Relaxed structures from a DFT study of H on N's site in ScAl7N8 (Cm)

They can include metastable forms and reference structures, such as a clean host or a free molecule. Learned potentials proposed many of the starting structures, and made any amorphous part.

A periodic cell (Al56HN63Sc8, charge +1, atomic moments summing to 0.5 μB), relaxed in r2SCAN:
128
Lattice="-10.0372 -6.3218 -0.0035 10.0372 -6.3218 0.0035 0.0141 -6.3218 10.9645" pbc="T T T"
N -2.924 -9.547 0.028
N -3.013 -6.35 0.026
Al -4.975 -6.327 0.027
Sc -0.006 -6.326 0.01
Al 5.028 -6.332 0.015
N 7.002 -6.341 0.017
N -2.95 -3.165 0.005
N 1.991 -3.157 0.015
Al 0.036 -3.131 0.028
Sc -0.057 -12.476 0.052
Al 2.553 -11.07 0.915
Al -2.445 -7.953 0.949
Al -7.509 -7.876 0.933
Al 2.58 -7.863 0.946
Al -2.458 -4.733 0.943
Al 2.558 -4.744 0.944
Al -2.723 -11.11 1.007
N -0.554 -8.071 0.959
Al 7.588 -7.93 0.954
N -5.617 -7.803 0.984
N 4.453 -7.804 0.995
N -5.605 -4.84 0.981
N 4.465 -4.829 0.991
N -0.572 -4.637 0.986
N -0.562 -1.612 0.972
H -0.967 -11.344 1.433
N 1.895 -11.066 2.721
Al 0.042 -7.952 2.728
N -8.104 -7.923 2.749
Al -4.995 -7.883 2.741
N -3.079 -7.904 2.749
N 1.941 -7.93 2.745
Al -4.981 -4.768 2.739
Al 0.04 -4.732 2.747
Al 0.03 -1.613 2.743
N -3.131 -11.097 2.817
Al 5.052 -7.894 2.756
N 6.962 -7.897 2.762
N -3.073 -4.766 2.752
Al 4.998 -4.765 2.784
N 1.951 -4.735 2.754
Al 0.028 -11.099 2.893
N -0.65 -9.519 3.513
N -5.654 -6.321 3.535
N -0.624 -3.173 3.54
Al 2.507 -12.663 3.634
Al 7.529 -9.495 3.646
N -0.515 -6.351 3.645
Al 2.497 -6.335 3.645
N 4.377 -6.34 3.554
Al -2.454 -12.673 3.689
N -0.533 -12.681 3.704
Al -7.464 -9.483 3.657
N -5.549 -9.475 3.666
Al -2.54 -9.49 3.655
Al 2.576 -9.486 3.651
N 4.489 -9.499 3.658
Al -2.436 -6.333 3.653
N -2.957 -12.654 5.502
Al 0.045 -12.656 5.54
N 1.994 -12.642 5.49
N -7.967 -9.484 5.478
Al -4.979 -9.483 5.513
N -3.02 -9.486 5.509
Sc -0.022 -9.473 5.484
N 2.052 -9.491 5.469
Al 5.059 -9.489 5.511
N 7.014 -9.489 5.503
Sc -5.015 -6.32 5.469
N -2.941 -6.33 5.477
Al 0.041 -6.329 5.507
N 1.991 -6.329 5.498
Sc 5.008 -6.331 5.489
Sc -0.002 -3.167 5.481
Al -2.466 -14.219 6.442
Al 2.566 -14.238 6.417
Al -7.477 -11.053 6.419
Al -2.46 -11.087 6.439
Al 7.58 -11.086 6.429
Al 2.555 -11.048 6.428
Al -2.457 -7.887 6.435
Al 2.551 -7.925 6.427
N -0.582 -14.137 6.472
N -0.572 -11.153 6.473
N -5.593 -10.972 6.467
N 4.439 -10.974 6.468
N -5.588 -7.992 6.463
N 4.436 -8.007 6.474
N -0.573 -7.804 6.489
N -0.573 -4.846 6.472
Al 0.053 -14.186 8.212
N 1.959 -14.203 8.226
Al -9.981 -11.085 8.223
N -8.078 -11.074 8.232
Al -4.97 -11.055 8.226
N -3.064 -11.061 8.248
Al 0.041 -11.072 8.238
N 1.948 -11.075 8.239
N 6.972 -11.057 8.244
Al 5.059 -11.046 8.225
Al -4.966 -7.917 8.219
N -3.06 -7.915 8.245
N 1.949 -7.887 8.239
Al 5.053 -7.924 8.234
N -3.073 -14.254 8.258
Al 0.044 -7.877 8.255
N -0.602 -12.641 9.038
N -5.604 -9.482 9.01
N 4.401 -9.489 9.028
Al -2.419 -15.822 9.142
N -0.506 -15.788 9.096
Al 2.563 -15.796 9.081
Al -2.49 -12.655 9.128
Al -7.456 -12.644 9.139
N -5.533 -12.647 9.15
Al 2.592 -12.64 9.133
N 4.511 -12.644 9.14
Al 7.545 -12.647 9.122
Al -2.425 -9.489 9.144
Al 2.516 -9.48 9.122
N -0.601 -6.311 9.077
N -0.51 -9.478 9.151
Al 0.176 -15.75 10.864
N 2.089 -15.767 10.946
Sc 5.024 -15.805 10.961
N -8.009 -12.632 10.957
N 2.087 -12.63 10.963
Sc 5.014 -9.464 10.956

A periodic cell (Al28HN31Sc4, charge +2), relaxed in HSE06:
64
Lattice="-5.0116 6.3218 5.4805 5.0116 6.3218 -5.4805 -5.0257 6.3218 -5.484" pbc="T T T"
Al 0.038 11.037 -8.245
Al -2.505 9.471 -7.371
N -0.631 9.492 -7.45
Al -2.453 12.623 -7.307
N -0.525 12.64 -7.334
Al -2.522 15.802 -7.33
Al -4.873 9.629 -5.555
N -2.999 6.346 -5.474
N -2.984 9.47 -5.469
Sc -0.063 9.546 -5.524
N 2.04 9.457 -5.478
N -2.971 12.64 -5.49
Sc -5.038 12.655 -5.468
Al -4.981 15.817 -5.461
N -3.03 15.804 -5.477
N -0.464 7.815 -4.51
Al -2.401 7.876 -4.544
Al 2.031 7.89 -4.536
N -5.599 10.93 -4.509
Al -2.459 11.107 -4.522
N -0.585 11.175 -4.482
Al -2.472 14.209 -4.544
N -5.602 14.328 -4.506
N -5.585 17.35 -4.538
H -5.437 8.142 -4.435
N -3.074 4.708 -2.722
N 1.936 4.748 -2.739
Al 0.028 4.768 -2.749
N -3.047 7.903 -2.746
Al -0.008 7.883 -2.676
N 1.925 7.873 -2.703
Al -4.985 11.033 -2.744
N -3.08 11.048 -2.725
Al 0.037 11.078 -2.721
Al -4.989 14.239 -2.745
N -3.076 14.224 -2.728
Al -4.9 7.911 -2.577
N -5.639 9.452 -1.969
N -0.622 6.308 -1.917
Al -2.504 12.639 -1.859
N -0.603 12.64 -1.882
Al -2.442 3.136 -1.832
N -0.514 3.14 -1.809
Al -2.498 6.286 -1.835
Al -2.429 9.499 -1.819
N -0.525 9.486 -1.818
Al -7.477 12.64 -1.836
N -5.554 12.627 -1.843
Sc -0.038 0.071 0.026
Al -4.971 6.329 0.044
N -3.023 6.305 0.013
Sc -5.042 9.489 0.002
N -2.972 9.478 -0.009
Al -5.023 12.593 -0.018
N -3.022 12.623 0.006
Al -2.462 7.915 0.934
Al -2.458 11.025 0.937
Al -7.508 11.075 0.939
Al -2.469 4.708 0.952
N -5.594 7.817 0.985
N -5.62 11.149 0.982
Al -4.97 7.866 2.739
N -3.072 7.88 2.744
N -3.07 4.745 2.756

A periodic cell (Al28HN31Sc4, charge +1, net moment 1 μB), relaxed in HSE06:
64
Lattice="-5.0116 6.3218 5.4805 5.0116 6.3218 -5.4805 -5.0257 6.3218 -5.484" pbc="T T T"
Al 0.038 11.042 -8.228
Al -2.474 9.491 -7.369
N -0.6 9.482 -7.436
Al -2.45 12.63 -7.28
Al -2.526 15.807 -7.308
N -0.525 12.603 -7.248
Al -4.853 9.559 -5.601
N -2.981 6.348 -5.485
N 1.989 6.318 -5.47
N 2.088 9.434 -5.459
N -2.93 9.526 -5.494
Sc -0.026 9.519 -5.496
N -2.969 12.649 -5.467
Al -4.98 15.837 -5.454
N -3.024 15.816 -5.46
Sc -5.047 6.47 -5.448
Al -2.444 7.907 -4.564
N -0.541 7.828 -4.501
Al 2.294 7.874 -4.483
N -5.568 10.902 -4.524
Al -2.434 11.111 -4.52
N -0.555 11.166 -4.458
Al -2.465 14.217 -4.535
N -5.591 14.331 -4.507
N -5.576 17.361 -4.517
H -5.939 7.641 -4.055
Al 0.038 4.799 -2.771
N -3.107 7.905 -2.757
Al -4.975 11.024 -2.752
N -3.072 4.723 -2.718
N 1.953 4.768 -2.74
Al -0.001 7.897 -2.702
N 1.907 7.884 -2.671
N -3.069 11.052 -2.721
Al 0.047 11.092 -2.697
Al -4.972 14.239 -2.747
N -3.063 14.233 -2.721
Al -4.976 7.869 -2.566
N -5.644 9.454 -1.955
N -0.51 3.2 -1.887
N -0.627 6.33 -1.926
N -0.599 12.661 -1.886
Al -2.422 3.153 -1.831
Al -2.504 6.302 -1.841
Al -2.438 9.494 -1.824
N -0.53 9.491 -1.815
Al -7.462 12.648 -1.834
N -5.538 12.63 -1.847
Al -2.494 12.647 -1.847
N -2.996 6.303 0.024
Sc -0.012 6.325 0.009
Sc -5.03 9.498 0.011
N -2.958 9.487 -0.005
Al -5.001 12.643 -0.004
Al -4.951 6.32 0.073
Al -2.45 7.921 0.94
Al -2.437 11.05 0.936
Al -7.5 11.095 0.94
Al -2.435 4.697 0.954
N -5.584 7.821 0.988
N -5.61 11.177 0.962
Al -4.962 7.895 2.747
N -3.057 7.895 2.748
N -3.053 4.747 2.76

A periodic cell (Al28HN31Sc4), relaxed in HSE06:
64
Lattice="-5.0116 6.3218 5.4805 5.0116 6.3218 -5.4805 -5.0257 6.3218 -5.484" pbc="T T T"
H -1.247 13.362 -9.432
Al 0.046 11.06 -8.229
Al -2.471 9.515 -7.353
N -0.588 9.497 -7.433
Al -2.414 12.666 -7.313
N -0.482 12.663 -7.29
N -2.99 6.343 -5.48
Al -0.012 6.321 -5.479
Sc -0.028 9.514 -5.483
N -2.896 9.553 -5.495
Sc -5.005 12.647 -5.49
N -2.932 12.67 -5.487
Al -4.971 15.836 -5.461
N -3.015 15.822 -5.468
Sc -5.083 6.492 -5.401
N 2.091 9.424 -5.439
Al -4.866 9.457 -5.446
Al -2.489 7.921 -4.558
N -0.572 7.826 -4.505
Al 2.351 7.832 -4.481
N -5.571 10.957 -4.521
Al -2.415 11.125 -4.539
N -0.535 11.191 -4.469
Al -2.447 14.231 -4.539
N -5.579 14.328 -4.513
N -5.565 17.336 -4.521
Al -4.959 7.932 -2.784
Al -4.98 11.048 -2.76
N -3.059 4.725 -2.71
Al 0.045 4.779 -2.747
N 1.964 4.786 -2.742
N -3.051 7.923 -2.72
Al -0.019 7.904 -2.714
N 1.876 7.911 -2.673
N -3.066 11.064 -2.736
Al 0.048 11.118 -2.699
N -3.057 14.247 -2.728
Al -4.97 14.252 -2.748
N -5.651 9.461 -1.995
N -0.619 6.327 -1.929
Al -2.503 12.654 -1.851
N -0.604 12.678 -1.873
Al -2.404 3.156 -1.807
N -0.49 3.189 -1.824
Al -2.498 6.319 -1.834
Al -7.541 9.497 -1.844
Al -2.43 9.506 -1.822
N -0.525 9.513 -1.819
N -5.549 12.646 -1.847
Al -7.468 12.66 -1.823
Al -4.941 6.347 0.042
N -2.993 6.316 0.028
Sc -5.023 9.495 -0.032
N -2.952 9.496 -0.001
N -3.081 12.624 -0.026
Al -2.44 7.93 0.941
Al -7.492 11.099 0.944
Al -2.431 11.071 0.932
Al -2.431 4.708 0.954
N -5.567 7.841 0.993
N -5.602 11.155 0.972
N -3.058 4.769 2.761
Al -4.958 7.911 2.762
N -3.049 7.912 2.755

A periodic cell (Al28HN31Sc4, charge -1, net moment 1 μB), relaxed in HSE06:
64
Lattice="-5.0116 6.3218 5.4805 5.0116 6.3218 -5.4805 -5.0257 6.3218 -5.484" pbc="T T T"
H -1.194 13.342 -9.377
Al 0.04 11.072 -8.225
N -0.599 9.493 -7.437
Al -2.484 9.517 -7.345
Al -2.407 12.677 -7.322
N -0.484 12.635 -7.236
N -2.972 6.339 -5.488
Al -0.015 6.331 -5.478
Al -4.942 9.407 -5.451
N -2.93 9.548 -5.492
Sc -0.054 9.511 -5.478
N 2.036 9.479 -5.467
Sc -5.008 12.635 -5.488
N -2.94 12.673 -5.486
Al -4.965 15.84 -5.457
N -3.008 15.819 -5.475
Sc -5.097 6.523 -5.36
Al 2.479 7.867 -4.555
N -0.601 7.825 -4.504
Al -2.527 7.912 -4.537
N -5.586 10.947 -4.524
Al -2.431 11.117 -4.536
N -0.551 11.185 -4.451
Al -2.446 14.23 -4.539
N -5.577 14.324 -4.515
N -5.574 17.324 -4.514
Al 0.048 4.785 -2.762
Al -4.918 7.87 -2.811
Al -4.981 11.029 -2.764
N -3.06 4.738 -2.718
N 1.964 4.79 -2.74
N -3.001 7.932 -2.669
Al -0.001 7.906 -2.735
N 1.898 7.916 -2.72
N -3.067 11.064 -2.73
Al 0.049 11.122 -2.687
Al -4.974 14.251 -2.748
N -3.063 14.253 -2.73
N -5.634 9.43 -2.007
N -0.501 3.213 -1.857
N -0.601 6.329 -1.931
Al -7.526 9.484 -1.863
N -5.55 12.64 -1.858
N -0.605 12.678 -1.889
Al -2.413 3.17 -1.812
Al -2.482 6.324 -1.825
Al -2.412 9.509 -1.808
N -0.507 9.513 -1.812
Al -7.471 12.661 -1.819
Al -2.491 12.663 -1.841
N -2.991 6.326 0.038
Sc -5.022 9.491 -0.043
N -2.95 9.503 0.009
N -3.1 12.622 -0.027
Al -4.945 6.337 0.062
Al -2.439 7.938 0.945
Al -7.492 11.108 0.935
Al -2.434 11.083 0.934
Al -2.447 4.716 0.951
N -5.568 7.844 0.992
N -5.602 11.155 0.96
N -3.054 4.768 2.761
Al -4.974 7.913 2.771
N -3.057 7.915 2.755

A periodic cell (Al28HN31Sc4, charge -2), relaxed in HSE06:
64
Lattice="-5.0116 6.3218 5.4805 5.0116 6.3218 -5.4805 -5.0257 6.3218 -5.484" pbc="T T T"
Al 0.038 11.069 -8.214
Al -2.461 9.525 -7.357
N -0.584 9.477 -7.446
Al -2.404 12.674 -7.314
Al -2.517 15.797 -7.315
N -0.491 12.611 -7.212
Al -0.033 6.332 -5.463
Al -4.845 9.352 -5.473
Sc -0.087 9.492 -5.462
N -2.846 9.605 -5.515
Sc -5.017 12.597 -5.476
N -2.949 12.676 -5.471
N -3.022 15.812 -5.451
Sc -5.097 6.551 -5.355
N 1.993 9.477 -5.439
Al -4.977 15.835 -5.442
N -0.643 7.815 -4.483
Al 2.576 7.836 -4.509
Al -2.601 7.925 -4.545
N -5.578 10.876 -4.521
Al -2.407 11.137 -4.522
Al -2.446 14.227 -4.523
N -5.571 14.301 -4.51
N -5.576 17.325 -4.498
N -0.534 11.187 -4.427
Al -5.017 7.876 -2.86
Al 0.047 4.791 -2.762
Al -4.983 11.01 -2.751
N -3.064 4.734 -2.704
N 1.963 4.792 -2.737
N -3.043 7.923 -2.656
Al -0.015 7.899 -2.726
N 1.876 7.906 -2.68
N -3.068 11.062 -2.72
Al 0.056 11.109 -2.67
Al -4.961 14.238 -2.742
N -3.052 14.247 -2.71
N -0.49 3.235 -1.876
N -0.612 6.324 -1.915
N -5.642 9.449 -1.947
N -5.551 12.635 -1.86
N -0.603 12.656 -1.891
Al -2.408 3.167 -1.77
Al -2.499 6.328 -1.82
Al -2.43 9.491 -1.805
N -0.521 9.504 -1.799
Al -7.471 12.652 -1.806
Al -2.486 12.66 -1.806
H -1.124 1.728 -0.179
Sc -5.007 9.486 -0.011
N -2.935 9.494 0.025
N -7.969 12.636 -0.003
N -3.129 12.601 -0.006
Al -4.937 6.328 0.076
N -2.981 6.314 0.055
Al -7.494 11.099 0.949
Al -2.429 11.093 0.942
Al -2.45 4.68 0.96
N -5.569 7.832 1.006
Al -2.433 7.925 0.957
N -5.61 11.151 0.97
N -3.049 4.756 2.776
Al -4.975 7.91 2.795
N -3.053 7.912 2.763

A periodic cell (Al28HN31Sc4, charge -4), relaxed in HSE06:
64
Lattice="-5.0116 6.3218 5.4805 5.0116 6.3218 -5.4805 -5.0257 6.3218 -5.484" pbc="T T T"
Al 0.062 11.077 -8.249
N -0.574 9.468 -7.519
Al -2.457 9.521 -7.358
Al -2.379 12.679 -7.414
N -0.473 12.61 -7.194
Al -0.053 6.337 -5.489
Sc -0.252 9.505 -5.479
N -2.554 9.634 -5.516
N 1.877 9.552 -5.515
Sc -4.983 12.535 -5.501
N -2.92 12.685 -5.511
Al -4.934 15.784 -5.475
N -2.988 15.791 -5.478
Sc -5.185 6.576 -5.282
Al 2.547 7.894 -4.599
Al -2.698 7.956 -4.597
N -5.556 14.247 -4.56
N -0.649 7.782 -4.489
N -5.626 10.86 -4.528
Al -2.363 11.162 -4.534
Al -2.414 14.224 -4.549
N -5.51 17.223 -4.531
N -0.497 11.243 -4.388
H 3.402 6.457 -3.846
Al 0.021 4.781 -2.775
Al -4.902 7.874 -2.831
Al -0.007 7.904 -2.76
Al -4.988 11.005 -2.774
N -3.072 11.071 -2.751
Al -4.971 14.227 -2.784
N -3.072 14.244 -2.758
N -3.058 4.773 -2.733
N 1.927 4.759 -2.737
N 1.887 7.944 -2.719
N -2.967 7.96 -2.621
Al 0.068 11.13 -2.649
N -0.604 3.261 -1.91
N -0.593 6.328 -1.927
Al -7.494 9.478 -1.859
N -5.605 9.454 -1.935
N -5.571 12.635 -1.893
N -0.634 12.659 -1.876
Al -2.493 3.187 -1.81
Al -2.474 6.346 -1.83
Al -2.399 9.526 -1.794
N -0.497 9.508 -1.816
Al -7.487 12.663 -1.81
Al -2.505 12.668 -1.837
N -3.175 12.614 -0.084
Al -0.167 2.844 0.037
N -2.975 6.342 0.038
Sc -4.971 9.5 0.008
N -2.903 9.531 0.032
N -7.959 12.615 -0.022
Al -4.918 6.35 0.088
Al -2.502 4.692 0.929
Al -2.417 7.943 0.937
Al -7.508 11.104 0.922
N -5.544 7.848 1.034
N -5.62 11.154 0.953
Al -2.369 11.185 0.963
N -3.047 7.916 2.743
N -3.041 4.76 2.769
Al -4.975 7.928 2.887

A periodic cell (Al28HN31Sc4, charge -3, net moment 1 μB), relaxed in HSE06:
64
Lattice="-5.0116 6.3218 5.4805 5.0116 6.3218 -5.4805 -5.0257 6.3218 -5.484" pbc="T T T"
H -1.38 13.051 -9.34
Al 0.045 11.079 -8.242
N -0.612 9.485 -7.469
Al -2.39 12.691 -7.372
Al -2.496 9.517 -7.345
N -0.476 12.618 -7.203
Al -0.046 6.326 -5.485
Al -5.032 9.256 -5.454
Sc -0.153 9.494 -5.48
N 1.908 9.55 -5.511
N -2.882 9.568 -5.497
Sc -5.002 12.576 -5.492
N -2.936 12.672 -5.501
Al -4.949 15.813 -5.463
N -2.997 15.794 -5.483
Al 2.572 7.909 -4.636
N -0.651 7.798 -4.498
Al -2.63 7.89 -4.536
N -5.608 10.89 -4.529
Al -2.43 11.117 -4.539
Al -2.431 14.218 -4.543
N -5.568 14.28 -4.54
N -5.542 17.271 -4.527
N -0.556 11.189 -4.426
Al 0.04 4.782 -2.778
Al -4.882 7.85 -2.839
Al -0.002 7.9 -2.755
Al -4.994 11.003 -2.77
Al -4.986 14.243 -2.764
N -3.062 4.748 -2.726
N 1.954 4.787 -2.745
N 1.896 7.934 -2.748
N -3.081 11.059 -2.736
Al 0.048 11.121 -2.673
N -3.08 14.252 -2.746
N -2.955 7.94 -2.606
N -5.618 9.424 -1.973
N -0.541 3.243 -1.893
N -0.59 6.32 -1.929
Al -7.51 9.472 -1.874
N -5.563 12.634 -1.884
N -0.638 12.65 -1.899
Al -2.441 3.175 -1.805
Al -2.473 6.324 -1.816
Al -2.396 9.514 -1.791
N -0.494 9.507 -1.812
Al -7.484 12.658 -1.812
Al -2.506 12.667 -1.836
N -3.153 12.608 -0.056
N -2.987 6.329 0.048
Sc -4.999 9.481 -0.019
N -2.929 9.519 0.025
N -7.964 12.614 -0.02
Al -4.941 6.327 0.084
Sc -0.139 0.275 0.153
Al -2.476 4.697 0.938
Al -2.431 7.939 0.941
Al -7.502 11.096 0.926
Al -2.398 11.133 0.941
N -5.557 7.836 1.017
N -5.612 11.141 0.952
N -3.054 7.913 2.746
N -3.056 4.762 2.761
Al -4.979 7.908 2.845

A periodic cell (Al28HN31Sc4, charge +2), relaxed in DD-RSH-CAM:
64
Lattice="-5.0116 6.3218 5.4805 5.0116 6.3218 -5.4805 -5.0257 6.3218 -5.484" pbc="T T T"
Al 0.037 11.036 -8.244
N -0.633 9.491 -7.455
Al -2.504 9.472 -7.373
Al -2.452 12.627 -7.307
N -0.524 12.64 -7.329
Al -2.521 15.799 -7.33
Al -4.871 9.632 -5.561
N -2.991 6.343 -5.476
N -2.986 9.474 -5.472
Sc -0.07 9.548 -5.527
N 2.031 9.453 -5.473
N -2.968 12.639 -5.49
Sc -5.037 12.66 -5.468
Al -4.982 15.815 -5.459
N -3.029 15.805 -5.477
N -0.47 7.819 -4.509
Al -2.409 7.877 -4.544
Al 2.018 7.884 -4.536
N -5.595 10.929 -4.512
Al -2.454 11.108 -4.521
N -0.585 11.176 -4.479
Al -2.472 14.208 -4.544
N -5.605 14.33 -4.504
N -5.587 17.345 -4.533
H -5.424 8.119 -4.447
Al 0.028 4.773 -2.754
N -3.076 4.709 -2.721
N 1.935 4.75 -2.736
N -3.046 7.903 -2.742
Al -0.011 7.883 -2.677
N 1.92 7.875 -2.705
Al -4.982 11.03 -2.747
N -3.078 11.049 -2.726
Al 0.04 11.081 -2.721
Al -4.988 14.24 -2.748
N -3.076 14.226 -2.728
Al -4.895 7.909 -2.566
N -5.637 9.451 -1.967
N -0.624 6.309 -1.919
Al -2.506 12.641 -1.859
N -0.606 12.643 -1.887
Al -2.444 3.137 -1.827
N -0.515 3.145 -1.812
Al -2.498 6.285 -1.833
Al -2.427 9.5 -1.816
N -0.525 9.488 -1.82
Al -7.473 12.639 -1.84
N -5.553 12.625 -1.845
Sc -0.032 0.063 0.023
N -3.022 6.304 0.015
Sc -5.04 9.49 0.006
N -2.969 9.481 -0.007
Al -5.03 12.597 -0.017
N -3.028 12.621 0.005
Al -4.971 6.328 0.051
Al -2.465 4.704 0.949
Al -2.462 7.916 0.935
Al -2.457 11.029 0.94
Al -7.504 11.074 0.942
N -5.596 7.817 0.986
N -5.621 11.154 0.981
Al -4.971 7.869 2.737
N -3.073 7.881 2.745
N -3.066 4.742 2.754

A periodic cell (Al28HN31Sc4, charge +1, net moment 1 μB), relaxed in DD-RSH-CAM:
64
Lattice="-5.0116 6.3218 5.4805 5.0116 6.3218 -5.4805 -5.0257 6.3218 -5.484" pbc="T T T"
Al 0.038 11.044 -8.23
Al -2.469 9.493 -7.37
N -0.598 9.484 -7.44
Al -2.446 12.631 -7.281
Al -2.525 15.806 -7.31
N -0.521 12.606 -7.244
Al -4.851 9.555 -5.606
N -2.983 6.346 -5.486
N 1.982 6.317 -5.47
N 2.081 9.433 -5.457
N -2.93 9.527 -5.496
Sc -0.031 9.521 -5.498
N -2.968 12.651 -5.469
N -3.025 15.816 -5.462
Sc -5.049 6.477 -5.443
Al -4.983 15.837 -5.449
Al -2.45 7.905 -4.564
N -0.546 7.828 -4.501
Al 2.29 7.871 -4.486
N -5.567 10.9 -4.529
Al -2.432 11.113 -4.522
N -0.557 11.165 -4.456
Al -2.461 14.217 -4.535
N -5.591 14.331 -4.505
N -5.576 17.363 -4.518
H -5.939 7.621 -4.047
Al 0.036 4.802 -2.775
N -3.104 7.905 -2.752
Al -4.973 11.018 -2.756
N -3.073 4.723 -2.719
N 1.951 4.769 -2.738
Al -0.004 7.898 -2.703
N 1.903 7.884 -2.674
N -3.069 11.054 -2.722
Al 0.047 11.093 -2.7
Al -4.971 14.242 -2.749
N -3.061 14.235 -2.723
Al -4.971 7.865 -2.564
N -5.643 9.448 -1.955
N -0.509 3.205 -1.889
N -0.626 6.331 -1.926
N -5.537 12.628 -1.853
N -0.6 12.659 -1.886
Al -2.421 3.153 -1.829
Al -2.502 6.3 -1.839
Al -2.437 9.498 -1.821
N -0.53 9.493 -1.814
Al -7.459 12.648 -1.834
Al -2.495 12.649 -1.847
N -2.996 6.304 0.026
Sc -0.011 6.327 0.011
Sc -5.029 9.501 0.012
N -2.957 9.489 -0.001
Al -5.01 12.644 -0.006
Al -4.952 6.317 0.079
Al -2.447 7.923 0.941
Al -7.497 11.096 0.94
Al -2.435 11.052 0.938
Al -2.434 4.694 0.953
N -5.582 7.821 0.99
N -5.61 11.178 0.961
N -3.057 7.897 2.749
N -3.053 4.747 2.76
Al -4.963 7.894 2.75

A periodic cell (Al28HN31Sc4), relaxed in DD-RSH-CAM:
64
Lattice="-5.0116 6.3218 5.4805 5.0116 6.3218 -5.4805 -5.0257 6.3218 -5.484" pbc="T T T"
H -1.254 13.367 -9.431
Al 0.046 11.059 -8.23
Al -2.468 9.516 -7.355
N -0.588 9.497 -7.436
Al -2.414 12.666 -7.313
N -0.483 12.66 -7.286
N -2.986 6.341 -5.481
Al -0.016 6.321 -5.479
Al -4.862 9.463 -5.454
Sc -0.033 9.515 -5.484
N -2.892 9.556 -5.497
Sc -5.004 12.649 -5.49
N -2.93 12.67 -5.487
Al -4.972 15.836 -5.458
N -3.014 15.821 -5.467
Sc -5.077 6.487 -5.402
N 2.086 9.424 -5.44
Al -2.491 7.921 -4.558
N -0.574 7.825 -4.504
Al 2.341 7.83 -4.481
N -5.57 10.957 -4.523
Al -2.412 11.126 -4.539
N -0.535 11.191 -4.467
Al -2.444 14.229 -4.539
N -5.58 14.328 -4.512
N -5.566 17.335 -4.52
Al 0.044 4.783 -2.751
Al -4.953 7.931 -2.767
Al -4.98 11.044 -2.763
N -3.06 4.726 -2.711
N 1.963 4.786 -2.742
N -3.048 7.923 -2.717
Al -0.022 7.903 -2.715
N 1.873 7.911 -2.674
N -3.067 11.063 -2.737
Al 0.048 11.12 -2.7
N -3.058 14.247 -2.729
Al -4.97 14.254 -2.75
N -5.651 9.461 -1.991
N -0.619 6.328 -1.93
N -5.549 12.645 -1.85
Al -2.504 12.655 -1.852
N -0.606 12.678 -1.874
Al -2.403 3.156 -1.807
N -0.491 3.194 -1.83
Al -2.496 6.318 -1.834
Al -7.541 9.495 -1.845
Al -2.426 9.507 -1.82
N -0.524 9.514 -1.818
Al -7.466 12.66 -1.825
Al -4.941 6.346 0.047
N -2.993 6.315 0.029
Sc -5.021 9.496 -0.028
N -2.95 9.497 0
N -3.085 12.623 -0.027
Al -2.438 7.931 0.942
Al -7.489 11.099 0.944
Al -2.43 11.071 0.933
Al -2.429 4.705 0.954
N -5.567 7.84 0.995
N -5.602 11.157 0.971
N -3.058 4.767 2.761
Al -4.959 7.911 2.763
N -3.051 7.912 2.754

A periodic cell (Al28HN31Sc4, charge -1, net moment 1 μB), relaxed in DD-RSH-CAM:
64
Lattice="-5.0116 6.3218 5.4805 5.0116 6.3218 -5.4805 -5.0257 6.3218 -5.484" pbc="T T T"
H -1.198 13.352 -9.379
Al 0.04 11.072 -8.227
N -0.599 9.494 -7.44
Al -2.482 9.517 -7.348
Al -2.407 12.675 -7.321
N -0.486 12.631 -7.231
N -2.969 6.338 -5.49
Al -0.019 6.331 -5.478
Al -4.937 9.417 -5.46
N -2.923 9.55 -5.494
Sc -0.057 9.512 -5.48
N 2.034 9.479 -5.467
Sc -5.007 12.638 -5.488
N -2.94 12.672 -5.485
Al -4.967 15.84 -5.454
N -3.008 15.818 -5.474
Sc -5.092 6.518 -5.362
Al 2.465 7.864 -4.554
N -0.601 7.824 -4.504
Al -2.525 7.912 -4.537
N -5.586 10.949 -4.524
Al -2.428 11.119 -4.536
Al -2.444 14.229 -4.538
N -5.578 14.324 -4.514
N -5.576 17.323 -4.515
N -0.55 11.185 -4.45
Al 0.047 4.788 -2.765
Al -4.913 7.868 -2.796
Al -4.981 11.026 -2.766
N -3.061 4.739 -2.718
N 1.962 4.789 -2.741
N -2.997 7.932 -2.667
Al -0.003 7.905 -2.735
N 1.894 7.915 -2.718
N -3.068 11.064 -2.73
Al 0.049 11.122 -2.688
Al -4.975 14.253 -2.749
N -3.064 14.252 -2.73
N -5.634 9.431 -2.002
N -0.503 3.216 -1.864
N -0.601 6.328 -1.931
Al -7.526 9.483 -1.863
N -5.55 12.64 -1.861
N -0.607 12.676 -1.889
Al -2.412 3.17 -1.812
Al -2.481 6.324 -1.825
Al -2.409 9.508 -1.806
N -0.507 9.514 -1.811
Al -7.469 12.66 -1.821
Al -2.492 12.663 -1.841
N -2.991 6.326 0.039
Sc -5.02 9.491 -0.038
N -2.949 9.503 0.009
N -3.104 12.619 -0.029
Al -4.946 6.336 0.066
Al -2.438 7.938 0.946
Al -7.489 11.108 0.935
Al -2.434 11.083 0.934
Al -2.445 4.714 0.95
N -5.568 7.842 0.994
N -5.603 11.157 0.958
N -3.054 4.766 2.761
Al -4.975 7.912 2.772
N -3.058 7.915 2.755
